Relaxed structures from a DFT study of these cases:
- interstitial O in CoSi (P213)
- a neutral Co vacancy in CoSi (P213)
- O trapped at a vacancy of Co in CoSi (P213)
- a neutral Si vacancy in CoSi (P213)
- O trapped at a vacancy of Si in CoSi (P213)
- O migration by the interstitial mechanism in CoSi (P213)

They can include metastable forms, forms that only their symmetry keeps from distorting, and reference structures, such as a clean host or a free molecule. Many lattices were held, and may come from another functional. Learned potentials proposed many of the starting structures, and made any amorphous part.

A supercell (64 Co, 1 O and 64 Si atoms), relaxed in r2SCAN:
129
Lattice="8.7669 0 8.7669 0 8.7669 8.7669 0 -8.7669 8.7669" pbc="T T T"
Co 1.55 -0.641 2.837
Si 0.673 1.504 2.916
Co 0.637 -3.743 5.021
Co 0.64 0.627 5.041
Si 1.508 -1.507 5.067
Si 1.497 2.839 5.143
Co 3.748 -1.554 5.938
Si 2.884 0.677 5.904
Co 1.546 -5.021 7.188
Si 0.681 -2.857 7.231
Co 1.556 -0.641 7.212
Co 5.946 -0.638 7.222
Co 1.553 3.746 7.229
Si 0.682 1.5 7.27
Si 5.08 1.506 7.273
Si 0.687 5.894 7.273
Co 2.839 -2.826 8.113
Si 3.704 -0.675 8.077
Co 2.831 1.554 8.132
Si 3.695 3.698 8.091
Si 1.259 -5.927 9.211
Co 0.511 -3.62 9.347
Co 0.654 -8.101 9.424
Co 5.002 -3.756 9.403
Si 1.481 -1.478 9.428
Co 0.638 0.644 9.406
Co 5.032 0.648 9.406
Co 0.639 5.024 9.413
Si 5.894 -1.505 9.454
Si 1.508 2.878 9.457
Si 5.884 2.88 9.456
Si 1.509 7.261 9.455
O 2.379 -5.183 10.25
Si 2.794 -3.514 10.25
Co 3.952 -6.119 10.323
Co 3.758 -1.506 10.315
Co 8.135 -1.543 10.315
Si 2.876 0.693 10.273
Si 7.258 0.687 10.279
Co 3.741 2.833 10.321
Si 2.871 5.069 10.276
Co 5.958 -5.015 11.615
Si 0.665 -2.868 11.646
Si 5.059 -2.901 11.63
Co 1.554 -0.643 11.595
Co 5.934 -0.645 11.594
Si 0.69 1.501 11.639
Si 5.063 1.501 11.641
Co 1.55 3.745 11.598
Co 5.921 3.746 11.605
Si 0.684 5.892 11.644
Si 5.058 5.889 11.651
Co 1.438 -5.037 11.855
Co 2.847 -7.221 12.531
Si 3.747 -5.108 12.523
Co 2.841 -2.876 12.477
Co 7.214 -2.827 12.504
Si 3.696 -0.689 12.464
Si 8.08 -0.686 12.463
Co 2.828 1.548 12.504
Co 7.199 1.54 12.514
Si 3.695 3.698 12.462
Si 8.021 3.698 12.525
Co 2.829 5.934 12.512
Si 3.704 8.073 12.468
Co 5.028 -8.14 13.813
Si 5.901 -5.894 13.844
Co 0.624 -3.724 13.815
Co 5.029 -3.738 13.802
Si 1.511 -1.516 13.824
Si 5.884 -1.51 13.825
Co 0.643 0.629 13.779
Co 5.021 0.633 13.783
Si 1.506 2.874 13.819
Si 5.885 2.869 13.835
Co 5.023 5.021 13.794
Si 5.891 7.255 13.85
Si 7.251 -3.689 14.644
Si 2.882 0.675 14.644
Si 2.881 5.07 14.646
Co 3.753 -5.947 14.727
Co 8.128 -5.929 14.699
Si 2.872 -3.707 14.659
Co 3.729 -1.564 14.681
Co 8.121 -1.546 14.691
Si 7.254 0.678 14.655
Co 3.749 2.82 14.675
Co 8.107 2.821 14.729
Si 7.255 5.077 14.669
Co 5.918 -5.024 15.978
Si 5.05 -2.879 16.02
Co 5.932 -0.65 15.965
Co 1.556 -0.646 15.979
Si 0.681 1.464 15.967
Si 5.078 1.497 16.018
Co 5.951 3.746 15.975
Si 5.075 5.895 16.033
Si 8.026 -5.017 16.82
Si 3.702 -0.698 16.836
Si 8.075 -0.684 16.841
Si 3.747 3.681 16.777
Co 7.232 -7.204 16.9
Co 2.831 -2.832 16.897
Co 7.173 -2.804 16.866
Co 2.846 1.54 16.871
Co 7.223 1.545 16.886
Si 8.091 3.701 16.855
Co 7.214 5.94 16.904
Si 8.091 8.086 16.858
Co 5.058 0.597 18.139
Co 5.011 -3.743 18.176
Si 5.883 -1.518 18.224
Si 5.96 2.887 18.205
Si 7.222 -3.68 19.047
Si 2.894 0.649 19.027
Si 7.269 0.674 19.038
Si 7.259 5.075 19.043
Co 8.109 -5.917 19.122
Co 3.74 -1.556 19.088
Co 8.106 -1.543 19.094
Co 8.134 2.829 19.09
Co 5.947 -0.662 20.378
Si 5.128 1.455 20.458
Si 8.086 -0.693 21.239
Si 8.087 3.698 21.233
Co 7.201 -2.827 21.291
Co 7.234 1.542 21.289
Si 7.267 0.682 23.431
Co 8.134 -1.556 23.479

A supercell (63 Co, 1 O and 64 Si atoms), relaxed in r2SCAN:
128
Lattice="8.7669 0 8.7669 0 8.7669 8.7669 0 -8.7669 8.7669" pbc="T T T"
Si 0.73 1.516 2.844
O 0.569 -1.211 2.865
Co 0.648 -3.74 5.032
Co 0.658 0.651 5.074
Si 1.507 2.876 5.08
Si 1.551 -1.517 5.183
Si 2.87 0.678 5.889
Co 3.763 -1.556 5.956
Co 1.559 -5.021 7.21
Co 5.926 -0.633 7.198
Co 1.546 3.756 7.232
Si 0.686 -2.879 7.277
Co 1.553 -0.627 7.264
Si 0.688 1.522 7.288
Si 5.062 1.508 7.254
Si 0.687 5.899 7.255
Co 2.836 -2.833 8.134
Si 3.701 -0.68 8.089
Co 2.834 1.562 8.137
Si 3.698 3.702 8.086
Si 1.547 7.327 9.349
Co 0.639 -8.1 9.361
Si 1.512 -5.878 9.443
Co 0.639 -3.74 9.408
Co 5.021 -3.749 9.406
Si 5.874 -1.5 9.426
Co 0.638 0.647 9.421
Co 5.024 0.646 9.404
Co 0.664 5.066 9.434
Si 1.507 -1.506 9.465
Si 1.512 2.89 9.462
Si 5.89 2.885 9.451
Co 8.111 -1.532 10.166
Si 7.269 0.693 10.248
Co 3.727 -5.958 10.327
Si 2.88 -3.7 10.271
Co 3.748 -1.551 10.319
Si 2.881 0.693 10.278
Co 3.754 2.839 10.328
Si 2.858 5.109 10.3
Co 1.558 -5.014 11.597
Co 5.924 -5.03 11.592
Si 0.683 -2.875 11.643
Si 5.058 -2.885 11.64
Co 5.96 -0.651 11.583
Co 1.556 -0.638 11.597
Si 0.688 1.506 11.643
Si 5.089 1.501 11.64
Co 1.565 3.728 11.61
Co 5.951 3.734 11.605
Si 0.666 5.824 11.687
Si 5.057 5.891 11.653
Si 3.63 8.106 12.43
Co 2.803 -7.241 12.5
Si 3.693 -5.074 12.463
Co 7.165 -2.88 12.526
Co 2.829 -2.833 12.506
Si 3.707 -0.685 12.459
Co 7.271 1.516 12.492
Co 2.844 1.551 12.508
Si 3.716 3.692 12.468
Si 8.096 3.691 12.462
Si 8.001 -0.699 12.591
Co 2.851 5.94 12.562
Co 5.008 -8.133 13.777
Si 5.88 -5.894 13.832
Co 5.006 -3.757 13.797
Co 0.643 -3.745 13.788
Si 1.504 -1.505 13.817
Si 5.87 -1.527 13.844
Co 0.636 0.644 13.776
Co 5.044 0.638 13.784
Si 1.515 2.876 13.835
Si 5.914 2.863 13.831
Co 5.037 5.01 13.797
Si 5.881 7.262 13.818
Si 2.892 0.692 14.642
Co 3.736 -5.941 14.697
Co 8.124 -5.926 14.694
Si 2.871 -3.7 14.653
Si 7.255 -3.705 14.665
Co 3.742 -1.552 14.691
Co 8.132 -1.55 14.716
Si 7.266 0.704 14.692
Co 3.763 2.823 14.702
Co 8.131 2.833 14.713
Si 2.904 5.048 14.674
Si 7.266 5.069 14.654
Co 1.556 -0.62 15.933
Co 5.928 -5.024 15.983
Si 5.064 -2.879 16.029
Co 5.938 -0.642 15.983
Si 0.693 1.524 15.995
Si 5.07 1.504 16.039
Co 5.949 3.742 15.984
Si 5.077 5.883 16.032
Si 8.082 -5.063 16.843
Si 3.702 -0.676 16.825
Si 8.073 8.112 16.793
Co 7.212 -7.198 16.875
Co 2.846 -2.836 16.87
Co 7.21 -2.829 16.895
Si 8.077 -0.682 16.869
Co 2.829 1.552 16.89
Co 7.212 1.558 16.913
Si 3.704 3.686 16.854
Si 8.089 3.707 16.867
Co 7.221 5.935 16.896
Co 5.009 -3.731 18.185
Si 5.878 -1.508 18.224
Co 4.995 0.626 18.183
Si 5.875 2.868 18.224
Si 7.255 -3.695 19.041
Si 7.252 0.687 19.046
Si 7.266 5.064 19.044
Co 8.126 -5.918 19.071
Co 8.122 -1.552 19.09
Co 3.696 -1.533 19.097
Si 2.78 0.618 19.093
Co 8.129 2.835 19.09
Co 5.928 -0.643 20.36
Si 5.059 1.496 20.405
Si 8.076 -0.685 21.227
Si 8.071 3.688 21.241
Co 7.213 -2.835 21.274
Co 7.207 1.55 21.275
Si 7.251 0.692 23.409
Co 8.125 -1.551 23.455

A supercell (63 Co, 1 O and 64 Si atoms), relaxed in r2SCAN:
128
Lattice="8.7669 0 8.7669 0 8.7669 8.7669 0 -8.7669 8.7669" pbc="T T T"
Si 0.646 1.569 2.889
O 2.657 0.073 3
Co 0.644 -3.752 5.03
Co 0.61 0.633 5.019
Si 1.487 -1.517 5.098
Si 1.459 2.93 5.115
Co 3.724 -1.543 5.914
Si 2.875 0.692 5.912
Co 1.556 -5.029 7.22
Co 1.539 -0.635 7.23
Co 5.937 -0.64 7.217
Co 1.539 3.754 7.234
Si 0.687 -2.879 7.261
Si 0.676 1.517 7.279
Si 5.075 1.506 7.263
Si 0.682 5.903 7.273
Co 2.835 -2.826 8.125
Si 3.697 -0.683 8.081
Co 2.827 1.548 8.129
Si 3.694 3.688 8.082
Co 0.659 -8.122 9.448
Co 0.641 -3.741 9.4
Co 5.016 -3.747 9.409
Co 0.632 0.639 9.414
Co 5.029 0.634 9.405
Si 5.893 2.862 9.45
Co 0.636 5.02 9.405
Si 1.516 -5.897 9.478
Si 1.503 -1.508 9.455
Si 5.889 -1.504 9.454
Si 1.501 2.872 9.455
Si 1.536 7.272 9.464
Co 3.728 -5.971 10.34
Si 2.877 -3.697 10.27
Co 3.745 -1.55 10.318
Si 2.876 0.68 10.271
Si 7.278 0.679 10.29
Co 3.744 2.818 10.318
Si 2.863 5.042 10.261
Co 8.183 -1.549 10.352
Co 1.536 -4.986 11.592
Co 5.941 -5.012 11.595
Si 0.68 -2.866 11.645
Si 5.075 -2.868 11.642
Co 1.55 -0.641 11.597
Co 5.943 -0.642 11.594
Si 0.683 1.502 11.645
Si 5.07 1.5 11.64
Co 1.552 3.725 11.602
Co 5.94 3.727 11.6
Si 5.081 5.842 11.613
Si 0.715 5.884 11.643
Si 3.703 -5.023 12.457
Co 2.83 -2.824 12.512
Co 7.224 -2.823 12.504
Si 3.699 -0.684 12.462
Si 8.101 -0.676 12.458
Co 2.831 1.545 12.509
Co 7.205 1.565 12.52
Si 3.705 3.676 12.465
Si 8.077 3.709 12.468
Co 2.81 5.896 12.525
Si 3.843 7.879 12.475
Co 2.772 -7.061 12.649
Co 5.018 -8.128 13.788
Si 5.891 -5.886 13.835
Co 0.625 -3.724 13.801
Co 5.034 -3.735 13.785
Si 1.507 -1.503 13.836
Si 5.9 -1.502 13.831
Co 0.638 0.636 13.789
Co 5.024 0.639 13.786
Si 1.509 2.871 13.839
Si 5.882 2.88 13.841
Co 5.016 5.026 13.79
Si 5.921 7.255 13.861
Si 2.878 0.682 14.649
Co 3.761 -5.919 14.72
Co 8.13 -5.935 14.701
Si 2.88 -3.693 14.659
Si 7.264 -3.698 14.651
Co 3.753 -1.555 14.689
Co 8.119 -1.55 14.713
Si 7.248 0.692 14.666
Co 3.747 2.826 14.704
Co 8.108 2.833 14.719
Si 2.882 5.05 14.671
Si 7.252 5.076 14.664
Co 5.948 -5.029 15.979
Si 5.077 -2.883 16.02
Co 1.552 -0.634 15.972
Co 5.937 -0.634 15.981
Si 0.681 1.505 16.024
Si 5.064 1.507 16.032
Co 5.931 3.752 15.986
Si 5.061 5.895 16.029
Si 8.088 -5.071 16.844
Si 3.716 -0.709 16.817
Co 7.232 -7.226 16.905
Co 2.83 -2.853 16.87
Co 7.223 -2.835 16.884
Si 8.076 -0.682 16.853
Co 2.821 1.552 16.873
Co 7.202 1.557 16.907
Si 3.694 3.691 16.859
Si 8.068 3.702 16.862
Co 7.21 5.949 16.912
Si 8.094 8.083 16.862
Co 5.041 -3.782 18.143
Si 5.91 -1.51 18.2
Co 5.004 0.636 18.182
Si 5.873 2.875 18.225
Si 2.835 0.551 18.919
Si 7.263 -3.703 19.029
Co 3.791 -1.687 18.976
Si 7.254 0.688 19.045
Si 7.262 5.076 19.043
Co 8.11 -5.915 19.068
Co 8.12 -1.552 19.088
Co 8.124 2.832 19.089
Co 5.931 -0.647 20.367
Si 5.095 1.531 20.428
Si 8.081 -0.684 21.233
Si 8.088 3.704 21.23
Co 7.21 -2.832 21.273
Co 7.224 1.558 21.283
Si 7.262 0.689 23.427
Co 8.128 -1.549 23.478

A supercell (64 Co, 1 O and 63 Si atoms), relaxed in r2SCAN:
128
Lattice="8.7669 0 8.7669 0 8.7669 8.7669 0 -8.7669 8.7669" pbc="T T T"
Co 1.56 -0.782 2.942
Co 0.633 -3.761 5.039
Si 1.454 2.844 5.024
Si 1.495 -1.54 5.122
Co 0.648 0.601 5.11
Si 2.866 0.677 5.905
Co 3.753 -1.566 5.954
Co 1.552 -5.021 7.212
Co 1.56 -0.658 7.24
Co 5.936 -0.637 7.214
Co 1.552 3.735 7.193
Si 0.679 -2.883 7.269
Si 0.686 1.5 7.266
Si 5.062 1.507 7.26
Si 0.685 5.882 7.253
Co 2.833 -2.83 8.131
Si 3.705 -0.685 8.092
Co 2.834 1.553 8.13
Si 3.694 3.697 8.072
Co 0.596 -8.134 9.336
Co 0.628 -3.725 9.4
Co 5.029 -3.74 9.405
Co 0.639 0.642 9.411
Co 5.03 0.64 9.41
Si 1.507 2.875 9.449
Co 0.638 5.013 9.402
Si 1.497 7.245 9.437
Si 1.472 -5.862 9.45
Si 1.507 -1.504 9.461
Si 5.902 -1.495 9.458
Si 5.888 2.885 9.452
Co 3.765 -5.942 10.315
Si 2.889 -3.685 10.268
Co 8.139 -1.554 10.324
Co 3.751 -1.546 10.319
Si 2.88 0.687 10.274
Si 7.299 0.727 10.315
Co 3.742 2.832 10.317
Si 2.869 5.069 10.273
O 1.551 -7.775 11.135
Co 5.932 -5.022 11.6
Co 1.57 -4.946 11.57
Si 0.681 -2.865 11.649
Si 5.073 -2.873 11.644
Co 1.551 -0.635 11.599
Co 5.938 -0.639 11.597
Si 0.683 1.506 11.646
Si 5.068 1.505 11.641
Co 1.551 3.741 11.599
Co 5.938 3.745 11.599
Si 5.075 5.89 11.64
Si 0.662 5.86 11.66
Si 8.14 3.623 12.424
Co 2.795 -7.224 12.528
Si 3.68 -5.071 12.46
Co 2.836 -2.818 12.517
Co 7.214 -2.821 12.513
Si 3.7 -0.682 12.461
Si 8.101 -0.64 12.465
Co 2.829 1.554 12.512
Co 7.178 1.559 12.516
Si 3.699 3.691 12.462
Co 2.833 5.929 12.522
Si 3.734 8.043 12.491
Co 5.011 -8.133 13.788
Si 5.884 -5.891 13.833
Co 0.629 -3.748 13.784
Co 5.017 -3.748 13.783
Si 1.502 -1.508 13.834
Si 5.896 -1.503 13.835
Co 0.633 0.639 13.79
Co 5.018 0.632 13.79
Si 1.505 2.873 13.837
Si 5.892 2.88 13.832
Co 5.015 5.019 13.783
Si 5.897 7.254 13.842
Si 2.869 -3.71 14.643
Si 7.263 5.056 14.646
Co 3.738 -5.95 14.686
Co 8.119 -5.935 14.704
Si 7.25 -3.698 14.657
Co 3.747 -1.559 14.695
Co 8.116 -1.562 14.73
Si 2.877 0.686 14.653
Si 7.264 0.684 14.653
Co 3.747 2.829 14.707
Co 8.121 2.822 14.705
Si 2.881 5.061 14.666
Co 5.923 -5.019 15.974
Si 5.063 -2.879 16.024
Co 1.559 -0.641 15.966
Co 5.934 -0.637 15.982
Si 0.677 1.512 16.015
Si 5.076 1.51 16.021
Co 5.938 3.748 15.98
Si 5.076 5.888 16.033
Si 8.067 -5.065 16.849
Si 3.701 -0.689 16.827
Si 3.699 3.702 16.849
Si 8.085 3.695 16.843
Si 8.07 8.079 16.848
Co 7.192 -7.205 16.889
Co 2.83 -2.836 16.886
Co 7.201 -2.829 16.898
Si 8.077 -0.684 16.859
Co 2.82 1.567 16.891
Co 7.216 1.554 16.898
Co 7.215 5.935 16.898
Co 5.009 -3.735 18.18
Si 5.889 -1.509 18.224
Co 5.048 0.637 18.157
Si 5.9 2.884 18.219
Si 7.259 -3.699 19.045
Si 2.934 0.667 18.951
Si 7.264 0.687 19.045
Si 7.26 5.071 19.044
Co 8.11 -5.896 19.056
Co 3.715 -1.523 19.088
Co 8.123 -1.549 19.091
Co 8.13 2.832 19.091
Co 5.943 -0.647 20.369
Si 5.061 1.495 20.412
Si 8.08 -0.689 21.236
Si 8.073 3.696 21.237
Co 7.218 -2.838 21.284
Co 7.209 1.551 21.281
Si 7.254 0.688 23.425
Co 8.125 -1.555 23.473

A supercell (64 Co, 1 O and 63 Si atoms), relaxed in r2SCAN:
128
Lattice="8.7669 0 8.7669 0 8.7669 8.7669 0 -8.7669 8.7669" pbc="T T T"
Co 1.577 -0.578 2.874
O 1.018 1.159 3.224
Co 0.635 -3.747 5.028
Co 0.68 0.61 4.965
Si 1.51 -1.553 5.111
Si 1.525 2.943 5.088
Co 3.749 -1.559 5.943
Si 2.916 0.681 5.936
Co 1.552 -5.026 7.221
Co 1.544 -0.627 7.205
Co 5.933 -0.635 7.212
Co 1.553 3.757 7.228
Si 0.678 -2.885 7.269
Si 0.689 1.515 7.266
Si 5.074 1.512 7.268
Si 0.682 5.899 7.266
Co 2.825 -2.827 8.127
Si 3.7 -0.688 8.092
Co 2.834 1.555 8.131
Si 3.701 3.702 8.086
Co 0.64 -8.139 9.342
Co 5.017 -3.75 9.405
Co 0.638 -3.742 9.402
Co 0.64 0.641 9.405
Co 5.028 0.638 9.41
Co 0.636 5.03 9.414
Si 1.472 -5.929 9.507
Si 1.502 -1.507 9.455
Si 5.896 -1.498 9.457
Si 1.504 2.881 9.457
Si 5.896 2.878 9.458
Si 1.503 7.273 9.459
Co 3.734 -5.966 10.333
Si 2.874 -3.701 10.269
Co 3.741 -1.553 10.315
Si 2.878 0.685 10.274
Si 7.313 0.719 10.312
Co 3.741 2.833 10.316
Si 2.874 5.067 10.272
Co 8.139 -1.545 10.351
Co 1.561 -4.958 11.601
Co 5.927 -5.03 11.597
Si 0.68 -2.869 11.645
Si 5.058 -2.882 11.643
Co 1.548 -0.637 11.595
Co 5.919 -0.64 11.591
Si 0.683 1.507 11.644
Si 5.06 1.506 11.641
Co 1.55 3.747 11.6
Co 5.932 3.75 11.599
Si 5.074 5.883 11.639
Si 0.675 5.885 11.65
Si 8.119 3.645 12.432
Co 2.763 -7.259 12.539
Si 3.683 -5.076 12.464
Co 2.832 -2.821 12.52
Co 7.2 -2.845 12.514
Si 3.692 -0.683 12.461
Si 8.014 -0.706 12.488
Co 7.149 1.55 12.523
Co 2.827 1.556 12.508
Si 3.697 3.697 12.463
Co 2.817 5.947 12.505
Si 3.741 8.042 12.47
Co 5.009 -8.121 13.778
Si 5.89 -5.888 13.835
Co 5.017 -3.75 13.791
Co 0.63 -3.726 13.793
Si 1.5 -1.501 13.834
Si 5.878 -1.513 13.837
Co 0.635 0.643 13.788
Co 5.011 0.63 13.792
Si 1.505 2.877 13.839
Si 5.892 2.883 13.835
Co 5.018 5.024 13.786
Si 5.898 7.257 13.839
Si 7.265 0.687 14.646
Si 7.262 5.062 14.649
Co 3.746 -5.931 14.705
Co 8.124 -5.932 14.702
Si 2.876 -3.687 14.663
Si 7.254 -3.702 14.662
Co 3.742 -1.552 14.703
Co 8.12 -1.555 14.708
Si 2.874 0.69 14.652
Co 3.744 2.837 14.701
Co 8.156 2.819 14.696
Si 2.878 5.059 14.661
Co 5.934 -5.023 15.982
Si 5.068 -2.878 16.029
Co 1.559 -0.642 15.972
Co 5.94 -0.639 15.978
Si 0.684 1.511 16.02
Si 5.072 1.508 16.019
Co 5.941 3.746 15.978
Si 5.07 5.888 16.031
Si 3.702 -0.686 16.838
Si 8.082 3.702 16.849
Co 7.207 -7.215 16.893
Si 8.08 -5.074 16.857
Co 2.83 -2.827 16.901
Co 7.213 -2.831 16.895
Si 8.078 -0.684 16.851
Co 2.831 1.561 16.877
Co 7.219 1.554 16.888
Si 3.688 3.695 16.856
Co 7.211 5.94 16.901
Si 8.075 8.083 16.852
Co 5.021 -3.743 18.174
Si 5.892 -1.51 18.215
Co 5.033 0.637 18.161
Si 5.888 2.875 18.216
Si 7.264 -3.706 19.041
Si 2.893 0.665 18.975
Si 7.263 0.686 19.037
Si 7.255 5.069 19.043
Co 8.106 -5.916 19.067
Co 3.744 -1.556 19.081
Co 8.123 -1.551 19.085
Co 8.126 2.831 19.087
Co 5.936 -0.643 20.363
Si 5.071 1.501 20.403
Si 8.08 -0.688 21.233
Si 8.076 3.694 21.232
Co 7.216 -2.837 21.28
Co 7.21 1.551 21.277
Si 7.261 0.688 23.425
Co 8.12 -1.55 23.471
